Relaxed structures from a DFT study of the reaction SiHCl3(g) → SiHCl2* + Cl* (dissociative adsorption; the two halves go to the two atoms of one dimer) at whichever two nearby dimer atoms give the lowest path (bare Si and bare Si) on clean Si(001)-2×1, strained by +1.5% in its plane

They can include metastable forms and reference structures, such as a clean host or a free molecule. Learned potentials proposed many of the starting structures, and made any amorphous part.

A slab (Cl3H33Si113), relaxed in r2SCAN+rVV10 with the first 64 atoms held:
149
Lattice="15.6054 0 0 0 15.6054 0 0 0 27.5" pbc="T T F"
H 1.951 0.807 6
H 5.852 0.807 6
H 9.753 0.807 6
H 13.655 0.807 6
H 1.951 3.094 6
H 5.852 3.094 6
H 9.753 3.094 6
H 13.655 3.094 6
H 1.951 4.708 6
H 5.852 4.708 6
H 9.753 4.708 6
H 13.655 4.708 6
H 1.951 6.996 6
H 5.852 6.996 6
H 9.753 6.996 6
H 13.655 6.996 6
H 1.951 8.61 6
H 5.852 8.61 6
H 9.753 8.61 6
H 13.655 8.61 6
H 1.951 10.897 6
H 5.852 10.897 6
H 9.753 10.897 6
H 13.655 10.897 6
H 1.951 12.511 6
H 5.852 12.511 6
H 9.753 12.511 6
H 13.655 12.511 6
H 1.951 14.798 6
H 5.852 14.798 6
H 9.753 14.798 6
H 13.655 14.798 6
Si 1.951 1.951 6.955
Si 5.852 1.951 6.955
Si 9.753 1.951 6.955
Si 13.655 1.951 6.955
Si 1.951 5.852 6.955
Si 5.852 5.852 6.955
Si 9.753 5.852 6.955
Si 13.655 5.852 6.955
Si 1.951 9.753 6.955
Si 5.852 9.753 6.955
Si 9.753 9.753 6.955
Si 13.655 9.753 6.955
Si 1.951 13.655 6.955
Si 5.852 13.655 6.955
Si 9.753 13.655 6.955
Si 13.655 13.655 6.955
Si 0 1.951 8.3
Si 3.901 1.951 8.3
Si 7.803 1.951 8.3
Si 11.704 1.951 8.3
Si 0 5.852 8.3
Si 3.901 5.852 8.3
Si 7.803 5.852 8.3
Si 11.704 5.852 8.3
Si 0 9.753 8.3
Si 3.901 9.753 8.3
Si 7.803 9.753 8.3
Si 11.704 9.753 8.3
Si 0 13.655 8.3
Si 3.901 13.655 8.3
Si 7.803 13.655 8.3
Si 11.704 13.655 8.3
Si 11.751 0 9.633
Si 15.584 0 9.643
Si 3.939 3.904 9.634
Si 7.762 3.904 9.634
Si 11.731 3.903 9.65
Si 15.576 3.905 9.645
Si 7.758 7.803 9.644
Si 11.742 7.803 9.629
Si 15.562 7.803 9.63
Si 3.939 11.701 9.634
Si 7.761 11.702 9.634
Si 11.732 11.702 9.65
Si 15.575 11.701 9.645
Si 3.938 0 9.652
Si 7.769 0 9.655
Si 3.928 7.803 9.656
Si 1.953 0 10.909
Si 9.777 0 10.882
Si 1.962 3.92 10.887
Si 9.736 3.905 10.893
Si 1.923 7.803 10.89
Si 9.761 7.803 10.866
Si 1.963 11.685 10.888
Si 9.736 11.702 10.892
Si 5.852 0 11.111
Si 13.664 -0.001 11.071
Si 5.852 3.907 11.07
Si 13.655 3.905 11.085
Si 5.847 7.803 11.101
Si 13.652 7.802 11.064
Si 5.851 11.699 11.069
Si 13.655 11.7 11.085
Si 9.754 1.948 12.195
Si 1.985 1.963 12.193
Si 1.951 5.859 12.199
Si 9.723 5.864 12.178
Si 1.95 9.746 12.2
Si 9.722 9.743 12.175
Si 1.985 13.641 12.194
Si 9.753 13.657 12.197
Si 13.631 1.947 12.47
Si 5.855 1.976 12.485
Si 5.858 5.841 12.483
Si 13.674 5.863 12.47
Si 13.673 9.742 12.47
Si 5.857 9.765 12.482
Si 5.855 13.629 12.485
Si 13.63 13.657 12.472
Si 11.581 1.838 13.729
Si 0.102 1.967 13.663
Si 3.794 2.082 13.713
Si 7.917 2.054 13.717
Si 3.795 5.765 13.714
Si 7.928 5.789 13.703
Si 11.594 5.889 13.66
Si 0.114 5.991 13.736
Si 0.114 9.614 13.737
Si 11.592 9.719 13.657
Si 3.795 9.84 13.715
Si 7.928 9.816 13.702
Si 3.794 13.523 13.714
Si 7.916 13.548 13.717
Si 0.101 13.637 13.664
Si 11.58 13.766 13.731
Si 10.673 3.879 14.448
Si 1.049 3.979 14.424
Si 2.904 7.803 14.429
Si 1.049 11.626 14.426
Si 8.79 15.603 14.442
Si 10.671 11.726 14.453
Si 0.951 -0.001 14.569
Si 3.177 -0.001 14.595
Si 8.472 7.803 14.842
Si 10.893 7.804 14.859
Si 11.019 0.001 15.146
Si 3.258 3.929 15.133
Si 8.457 3.92 15.102
Si 3.259 11.677 15.134
Si 8.452 11.684 15.106
Si 0.675 7.802 15.183
Cl 7.757 7.804 16.792
Si 11.8 7.83 16.999
H 13.281 7.838 17.004
Cl 11.188 6.158 18.018
Cl 11.176 9.53 17.967

A slab (Cl3H33Si113), relaxed in r2SCAN+rVV10 with the first 64 atoms held:
149
Lattice="15.6054 0 0 0 15.6054 0 0 0 27.5" pbc="T T F"
H 1.951 0.807 6
H 5.852 0.807 6
H 9.753 0.807 6
H 13.655 0.807 6
H 1.951 3.094 6
H 5.852 3.094 6
H 9.753 3.094 6
H 13.655 3.094 6
H 1.951 4.708 6
H 5.852 4.708 6
H 9.753 4.708 6
H 13.655 4.708 6
H 1.951 6.996 6
H 5.852 6.996 6
H 9.753 6.996 6
H 13.655 6.996 6
H 1.951 8.61 6
H 5.852 8.61 6
H 9.753 8.61 6
H 13.655 8.61 6
H 1.951 10.897 6
H 5.852 10.897 6
H 9.753 10.897 6
H 13.655 10.897 6
H 1.951 12.511 6
H 5.852 12.511 6
H 9.753 12.511 6
H 13.655 12.511 6
H 1.951 14.798 6
H 5.852 14.798 6
H 9.753 14.798 6
H 13.655 14.798 6
Si 1.951 1.951 6.955
Si 5.852 1.951 6.955
Si 9.753 1.951 6.955
Si 13.655 1.951 6.955
Si 1.951 5.852 6.955
Si 5.852 5.852 6.955
Si 9.753 5.852 6.955
Si 13.655 5.852 6.955
Si 1.951 9.753 6.955
Si 5.852 9.753 6.955
Si 9.753 9.753 6.955
Si 13.655 9.753 6.955
Si 1.951 13.655 6.955
Si 5.852 13.655 6.955
Si 9.753 13.655 6.955
Si 13.655 13.655 6.955
Si 0 1.951 8.3
Si 3.901 1.951 8.3
Si 7.803 1.951 8.3
Si 11.704 1.951 8.3
Si 0 5.852 8.3
Si 3.901 5.852 8.3
Si 7.803 5.852 8.3
Si 11.704 5.852 8.3
Si 0 9.753 8.3
Si 3.901 9.753 8.3
Si 7.803 9.753 8.3
Si 11.704 9.753 8.3
Si 0 13.655 8.3
Si 3.901 13.655 8.3
Si 7.803 13.655 8.3
Si 11.704 13.655 8.3
Si 11.749 0 9.632
Si 15.575 0 9.64
Si 3.941 3.902 9.635
Si 7.762 3.903 9.635
Si 15.577 3.902 9.648
Si 7.758 7.803 9.644
Si 11.743 7.803 9.628
Si 15.563 7.803 9.629
Si 3.941 11.703 9.634
Si 7.762 11.702 9.635
Si 15.577 11.704 9.649
Si 3.936 0 9.654
Si 7.769 0 9.654
Si 11.733 3.902 9.651
Si 3.932 7.803 9.651
Si 11.733 11.704 9.65
Si 1.943 0 10.902
Si 9.775 0 10.883
Si 1.966 3.908 10.891
Si 9.737 3.904 10.892
Si 1.928 7.803 10.881
Si 9.762 7.803 10.866
Si 1.967 11.699 10.891
Si 9.737 11.701 10.892
Si 5.852 0 11.108
Si 13.658 0 11.073
Si 5.852 3.905 11.071
Si 13.656 3.901 11.089
Si 5.847 7.803 11.102
Si 13.652 7.803 11.064
Si 5.852 11.701 11.071
Si 13.656 11.705 11.089
Si 9.751 1.948 12.197
Si 1.972 1.956 12.198
Si 1.951 5.86 12.194
Si 9.722 5.863 12.176
Si 1.95 9.747 12.193
Si 9.722 9.742 12.176
Si 1.972 13.65 12.2
Si 9.751 13.657 12.197
Si 13.633 1.943 12.478
Si 5.852 1.972 12.485
Si 5.857 5.84 12.483
Si 13.673 5.862 12.468
Si 13.673 9.743 12.469
Si 5.857 9.766 12.483
Si 5.852 13.634 12.485
Si 13.632 13.662 12.478
Si 11.579 1.838 13.731
Si 0.098 1.928 13.684
Si 3.789 2.06 13.71
Si 7.913 2.054 13.718
Si 3.793 5.761 13.712
Si 7.928 5.789 13.702
Si 11.593 5.888 13.658
Si 0.118 5.978 13.725
Si 0.118 9.628 13.724
Si 11.593 9.718 13.658
Si 3.792 9.845 13.712
Si 7.927 9.816 13.703
Si 3.789 13.546 13.711
Si 7.913 13.55 13.718
Si 0.097 13.679 13.685
Si 11.579 13.767 13.73
Si 8.786 -0.001 14.449
Si 1.021 3.946 14.435
Si 10.671 3.879 14.449
Si 2.908 7.803 14.441
Si 1.022 11.66 14.434
Si 10.67 11.727 14.449
Si 3.148 0 14.63
Si 0.854 0.001 14.791
Si 8.472 7.802 14.842
Si 10.892 7.803 14.858
Si 11.017 0 15.147
Si 3.239 3.914 15.112
Si 8.453 3.92 15.103
Si 3.239 11.691 15.112
Si 8.453 11.684 15.105
Si 0.677 7.803 15.161
Cl 7.759 7.801 16.792
Si 11.791 7.804 17.002
H 13.272 7.805 17.017
Cl 11.171 6.118 17.994
Cl 11.169 9.49 17.993

A slab (Cl3H33Si113), relaxed in r2SCAN+rVV10 with the first 64 atoms held:
149
Lattice="15.6054 0 0 0 15.6054 0 0 0 27.5" pbc="T T F"
H 1.951 0.807 6
H 5.852 0.807 6
H 9.753 0.807 6
H 13.655 0.807 6
H 1.951 3.094 6
H 5.852 3.094 6
H 9.753 3.094 6
H 13.655 3.094 6
H 1.951 4.708 6
H 5.852 4.708 6
H 9.753 4.708 6
H 13.655 4.708 6
H 1.951 6.996 6
H 5.852 6.996 6
H 9.753 6.996 6
H 13.655 6.996 6
H 1.951 8.61 6
H 5.852 8.61 6
H 9.753 8.61 6
H 13.655 8.61 6
H 1.951 10.897 6
H 5.852 10.897 6
H 9.753 10.897 6
H 13.655 10.897 6
H 1.951 12.511 6
H 5.852 12.511 6
H 9.753 12.511 6
H 13.655 12.511 6
H 1.951 14.798 6
H 5.852 14.798 6
H 9.753 14.798 6
H 13.655 14.798 6
Si 1.951 1.951 6.955
Si 5.852 1.951 6.955
Si 9.753 1.951 6.955
Si 13.655 1.951 6.955
Si 1.951 5.852 6.955
Si 5.852 5.852 6.955
Si 9.753 5.852 6.955
Si 13.655 5.852 6.955
Si 1.951 9.753 6.955
Si 5.852 9.753 6.955
Si 9.753 9.753 6.955
Si 13.655 9.753 6.955
Si 1.951 13.655 6.955
Si 5.852 13.655 6.955
Si 9.753 13.655 6.955
Si 13.655 13.655 6.955
Si 0 1.951 8.3
Si 3.901 1.951 8.3
Si 7.803 1.951 8.3
Si 11.704 1.951 8.3
Si 0 5.852 8.3
Si 3.901 5.852 8.3
Si 7.803 5.852 8.3
Si 11.704 5.852 8.3
Si 0 9.753 8.3
Si 3.901 9.753 8.3
Si 7.803 9.753 8.3
Si 11.704 9.753 8.3
Si 0 13.655 8.3
Si 3.901 13.655 8.3
Si 7.803 13.655 8.3
Si 11.704 13.655 8.3
Si 3.964 0 9.639
Si 7.789 0.001 9.647
Si 11.767 0 9.641
Si 15.589 0 9.647
Si 3.918 3.9 9.644
Si 7.742 3.902 9.643
Si 11.718 3.9 9.645
Si 15.547 3.899 9.636
Si 3.963 7.803 9.638
Si 7.776 7.803 9.638
Si 11.762 7.803 9.636
Si 15.593 7.803 9.643
Si 3.92 11.705 9.644
Si 7.745 11.702 9.645
Si 11.719 11.704 9.646
Si 15.547 11.706 9.637
Si 1.984 0.001 10.881
Si 9.789 0.004 10.886
Si 1.919 3.901 10.879
Si 9.723 3.903 10.89
Si 1.985 7.803 10.882
Si 9.775 7.804 10.865
Si 1.92 11.705 10.879
Si 9.726 11.7 10.896
Si 5.879 0.001 11.09
Si 13.68 0.002 11.095
Si 5.824 3.902 11.09
Si 13.632 3.893 11.08
Si 5.872 7.802 11.089
Si 13.679 7.803 11.079
Si 5.826 11.703 11.091
Si 13.632 11.712 11.082
Si 1.949 1.951 12.189
Si 9.752 1.952 12.203
Si 1.95 5.85 12.187
Si 9.717 5.863 12.171
Si 9.725 9.74 12.183
Si 1.952 9.756 12.186
Si 1.949 13.655 12.187
Si 9.753 13.658 12.197
Si 5.849 1.951 12.488
Si 13.652 1.953 12.495
Si 13.674 5.846 12.464
Si 5.85 5.851 12.487
Si 5.851 9.753 12.488
Si 13.676 9.758 12.469
Si 5.848 13.656 12.488
Si 13.654 13.655 12.494
Si 11.591 5.877 13.644
Si 11.586 1.849 13.735
Si 3.781 1.852 13.717
Si 0.117 2.055 13.719
Si 7.911 2.054 13.725
Si 0.12 5.748 13.714
Si 7.924 5.787 13.701
Si 3.783 5.955 13.716
Si 3.784 9.65 13.717
Si 11.6 9.725 13.667
Si 7.924 9.807 13.705
Si 0.124 9.855 13.713
Si 0.118 13.55 13.718
Si 7.914 13.564 13.718
Si 3.781 13.755 13.716
Si 11.586 13.77 13.727
Si 0.997 0 14.444
Si 2.899 3.905 14.444
Si 0.995 7.801 14.441
Si 2.901 11.701 14.443
Si 10.668 11.735 14.442
Si 8.796 0.008 14.455
Si 10.663 3.882 14.461
Si 8.485 7.794 14.84
Si 10.898 7.796 14.842
Si 3.225 0.001 15.126
Si 11.027 0.004 15.144
Si 0.668 3.903 15.136
Si 8.437 3.923 15.114
Si 3.225 7.802 15.134
Si 0.671 11.701 15.134
Si 8.452 11.686 15.089
Cl 7.835 7.79 16.818
Cl 13.848 7.998 16.808
Si 11.817 7.641 16.975
Cl 11.543 5.728 17.673
H 11.307 8.572 18.002

A slab (Cl3H33Si113), relaxed in r2SCAN+rVV10 with the first 64 atoms held:
149
Lattice="15.6054 0 0 0 15.6054 0 0 0 27.5" pbc="T T F"
H 1.951 0.807 6
H 5.852 0.807 6
H 9.753 0.807 6
H 13.655 0.807 6
H 1.951 3.094 6
H 5.852 3.094 6
H 9.753 3.094 6
H 13.655 3.094 6
H 1.951 4.708 6
H 5.852 4.708 6
H 9.753 4.708 6
H 13.655 4.708 6
H 1.951 6.996 6
H 5.852 6.996 6
H 9.753 6.996 6
H 13.655 6.996 6
H 1.951 8.61 6
H 5.852 8.61 6
H 9.753 8.61 6
H 13.655 8.61 6
H 1.951 10.897 6
H 5.852 10.897 6
H 9.753 10.897 6
H 13.655 10.897 6
H 1.951 12.511 6
H 5.852 12.511 6
H 9.753 12.511 6
H 13.655 12.511 6
H 1.951 14.798 6
H 5.852 14.798 6
H 9.753 14.798 6
H 13.655 14.798 6
Si 1.951 1.951 6.955
Si 5.852 1.951 6.955
Si 9.753 1.951 6.955
Si 13.655 1.951 6.955
Si 1.951 5.852 6.955
Si 5.852 5.852 6.955
Si 9.753 5.852 6.955
Si 13.655 5.852 6.955
Si 1.951 9.753 6.955
Si 5.852 9.753 6.955
Si 9.753 9.753 6.955
Si 13.655 9.753 6.955
Si 1.951 13.655 6.955
Si 5.852 13.655 6.955
Si 9.753 13.655 6.955
Si 13.655 13.655 6.955
Si 0 1.951 8.3
Si 3.901 1.951 8.3
Si 7.803 1.951 8.3
Si 11.704 1.951 8.3
Si 0 5.852 8.3
Si 3.901 5.852 8.3
Si 7.803 5.852 8.3
Si 11.704 5.852 8.3
Si 0 9.753 8.3
Si 3.901 9.753 8.3
Si 7.803 9.753 8.3
Si 11.704 9.753 8.3
Si 0 13.655 8.3
Si 3.901 13.655 8.3
Si 7.803 13.655 8.3
Si 11.704 13.655 8.3
Si 3.966 0 9.639
Si 7.79 0 9.646
Si 11.768 0 9.64
Si 15.59 0 9.646
Si 3.92 3.901 9.646
Si 7.744 3.902 9.644
Si 11.718 3.901 9.646
Si 15.548 3.899 9.635
Si 3.961 7.803 9.64
Si 7.773 7.802 9.635
Si 11.763 7.803 9.635
Si 15.593 7.803 9.643
Si 3.919 11.704 9.646
Si 7.743 11.704 9.644
Si 11.717 11.705 9.646
Si 15.547 11.707 9.635
Si 1.986 0 10.881
Si 9.79 -0.001 10.885
Si 1.919 3.901 10.879
Si 9.724 3.904 10.893
Si 1.983 7.803 10.885
Si 9.771 7.802 10.858
Si 1.918 11.703 10.881
Si 9.722 11.701 10.892
Si 5.88 0 11.091
Si 13.681 0.001 11.093
Si 5.827 3.905 11.095
Si 13.633 3.893 11.079
Si 5.872 7.803 11.091
Si 13.681 7.803 11.079
Si 5.826 11.701 11.094
Si 13.633 11.714 11.079
Si 9.754 1.948 12.199
Si 1.95 1.951 12.188
Si 1.948 5.849 12.189
Si 9.721 5.867 12.172
Si 9.718 9.737 12.169
Si 1.945 9.754 12.193
Si 1.95 13.654 12.187
Si 9.754 13.656 12.2
Si 5.85 1.951 12.489
Si 13.655 1.951 12.492
Si 13.676 5.846 12.465
Si 5.854 5.855 12.495
Si 5.853 9.751 12.494
Si 13.675 9.762 12.463
Si 5.85 13.655 12.49
Si 13.655 13.655 12.492
Si 11.594 5.884 13.645
Si 11.591 9.725 13.637
Si 11.59 1.841 13.728
Si 3.783 1.851 13.717
Si 7.915 2.045 13.722
Si 0.118 2.054 13.718
Si 0.118 5.747 13.719
Si 7.933 5.802 13.709
Si 3.782 5.955 13.716
Si 3.782 9.652 13.717
Si 7.932 9.806 13.708
Si 0.113 9.859 13.726
Si 0.118 13.552 13.717
Si 7.915 13.558 13.723
Si 3.782 13.756 13.716
Si 11.59 13.765 13.73
Si 0.997 0.001 14.443
Si 2.901 3.904 14.444
Si 10.674 3.878 14.44
Si 2.9 11.703 14.444
Si 10.673 11.729 14.442
Si 8.801 -0.001 14.457
Si 0.982 7.803 14.453
Si 8.511 7.805 14.859
Si 10.931 7.807 14.85
Si 3.225 0.001 15.127
Si 11.033 0 15.143
Si 0.671 3.901 15.136
Si 8.459 3.922 15.09
Si 3.215 7.803 15.125
Si 0.67 11.707 15.138
Si 8.456 11.683 15.094
Cl 7.859 7.802 16.834
Cl 13.439 6.286 16.881
Si 12.075 7.836 16.897
Cl 13.14 9.597 17.025
H 11.284 7.707 18.137

A slab (Cl3H33Si113), relaxed in r2SCAN+rVV10 with the first 64 atoms held:
149
Lattice="15.6054 0 0 0 15.6054 0 0 0 27.5" pbc="T T F"
H 1.951 0.807 6
H 5.852 0.807 6
H 9.753 0.807 6
H 13.655 0.807 6
H 1.951 3.094 6
H 5.852 3.094 6
H 9.753 3.094 6
H 13.655 3.094 6
H 1.951 4.708 6
H 5.852 4.708 6
H 9.753 4.708 6
H 13.655 4.708 6
H 1.951 6.996 6
H 5.852 6.996 6
H 9.753 6.996 6
H 13.655 6.996 6
H 1.951 8.61 6
H 5.852 8.61 6
H 9.753 8.61 6
H 13.655 8.61 6
H 1.951 10.897 6
H 5.852 10.897 6
H 9.753 10.897 6
H 13.655 10.897 6
H 1.951 12.511 6
H 5.852 12.511 6
H 9.753 12.511 6
H 13.655 12.511 6
H 1.951 14.798 6
H 5.852 14.798 6
H 9.753 14.798 6
H 13.655 14.798 6
Si 1.951 1.951 6.955
Si 5.852 1.951 6.955
Si 9.753 1.951 6.955
Si 13.655 1.951 6.955
Si 1.951 5.852 6.955
Si 5.852 5.852 6.955
Si 9.753 5.852 6.955
Si 13.655 5.852 6.955
Si 1.951 9.753 6.955
Si 5.852 9.753 6.955
Si 9.753 9.753 6.955
Si 13.655 9.753 6.955
Si 1.951 13.655 6.955
Si 5.852 13.655 6.955
Si 9.753 13.655 6.955
Si 13.655 13.655 6.955
Si 0 1.951 8.3
Si 3.901 1.951 8.3
Si 7.803 1.951 8.3
Si 11.704 1.951 8.3
Si 0 5.852 8.3
Si 3.901 5.852 8.3
Si 7.803 5.852 8.3
Si 11.704 5.852 8.3
Si 0 9.753 8.3
Si 3.901 9.753 8.3
Si 7.803 9.753 8.3
Si 11.704 9.753 8.3
Si 0 13.655 8.3
Si 3.901 13.655 8.3
Si 7.803 13.655 8.3
Si 11.704 13.655 8.3
Si 3.965 0 9.639
Si 7.79 0 9.647
Si 11.767 0 9.641
Si 15.589 0 9.647
Si 3.919 3.901 9.645
Si 7.744 3.902 9.644
Si 11.717 3.9 9.645
Si 15.546 3.899 9.635
Si 3.963 7.803 9.639
Si 7.777 7.803 9.638
Si 11.762 7.803 9.636
Si 15.592 7.803 9.643
Si 3.919 11.704 9.645
Si 7.744 11.703 9.644
Si 11.717 11.705 9.645
Si 15.546 11.707 9.635
Si 1.985 0 10.881
Si 9.789 0 10.886
Si 1.918 3.9 10.878
Si 9.724 3.903 10.893
Si 1.984 7.803 10.881
Si 9.776 7.803 10.866
Si 1.918 11.705 10.878
Si 9.724 11.702 10.893
Si 5.879 0 11.09
Si 13.679 0 11.095
Si 5.826 3.903 11.092
Si 13.632 3.891 11.079
Si 5.873 7.803 11.091
Si 13.679 7.803 11.079
Si 5.826 11.702 11.092
Si 13.632 11.714 11.079
Si 9.752 1.949 12.2
Si 1.949 1.951 12.188
Si 1.95 5.85 12.186
Si 9.721 5.863 12.176
Si 9.721 9.742 12.177
Si 1.95 9.755 12.186
Si 1.949 13.654 12.187
Si 9.752 13.656 12.2
Si 5.85 1.95 12.489
Si 13.651 1.951 12.494
Si 13.673 5.844 12.463
Si 5.855 5.852 12.491
Si 5.855 9.753 12.49
Si 13.673 9.762 12.463
Si 5.85 13.655 12.489
Si 13.651 13.655 12.495
Si 11.585 1.844 13.733
Si 3.782 1.85 13.717
Si 7.913 2.048 13.723
Si 0.116 2.053 13.717
Si 0.119 5.744 13.714
Si 7.93 5.796 13.708
Si 11.595 5.878 13.653
Si 3.784 5.952 13.713
Si 3.784 9.654 13.713
Si 11.595 9.728 13.654
Si 7.929 9.809 13.708
Si 0.118 9.861 13.714
Si 0.116 13.552 13.716
Si 7.913 13.558 13.722
Si 3.782 13.756 13.716
Si 11.585 13.763 13.732
Si 0.997 0 14.443
Si 2.901 3.902 14.445
Si 0.989 7.803 14.437
Si 2.901 11.704 14.444
Si 8.797 0 14.456
Si 10.665 3.877 14.455
Si 10.665 11.729 14.455
Si 10.914 7.803 14.848
Si 8.495 7.802 14.852
Si 3.225 0.001 15.127
Si 11.027 0.001 15.144
Si 0.67 3.899 15.134
Si 8.445 3.921 15.103
Si 3.216 7.803 15.116
Si 0.67 11.706 15.133
Si 8.445 11.685 15.102
Cl 7.822 7.802 16.816
Si 11.849 7.802 16.976
H 13.331 7.803 16.954
Cl 11.259 6.114 17.98
Cl 11.256 9.486 17.985
